Relaxed point defects in HfCu4Al8 (I4/mmm)

Each is one defect in a periodic cell, named by the atoms that it adds and removes. Nearby atoms may have rearranged, and its site needn't be the most stable one. Unless it was free, the lattice is the bulk crystal's, which may come from another functional.

One interstitial H atom (Al8Cu4HHf), relaxed in r2SCAN with the lattice free:
14
Lattice="0 0 5.0927 4.3208 -4.3208 -7.6391 4.3209 4.3208 7.6391" pbc="T T T"
Cu 6.47 -2.167 -3.81
Cu 6.475 -2.162 -1.263
Al 4.312 -2.404 0.021
Al 2.973 -0.004 0.03
Al 5.651 -0.004 0.03
H 8.633 -0.004 1.875
Al 4.312 -1.343 2.576
Al 1.912 -0.004 2.567
Al 6.712 -0.004 2.567
Al 4.312 1.335 2.576
Cu 6.475 2.154 3.829
Hf 8.633 -0.004 5.054
Al 4.312 2.396 5.114
Cu 6.47 2.159 6.376
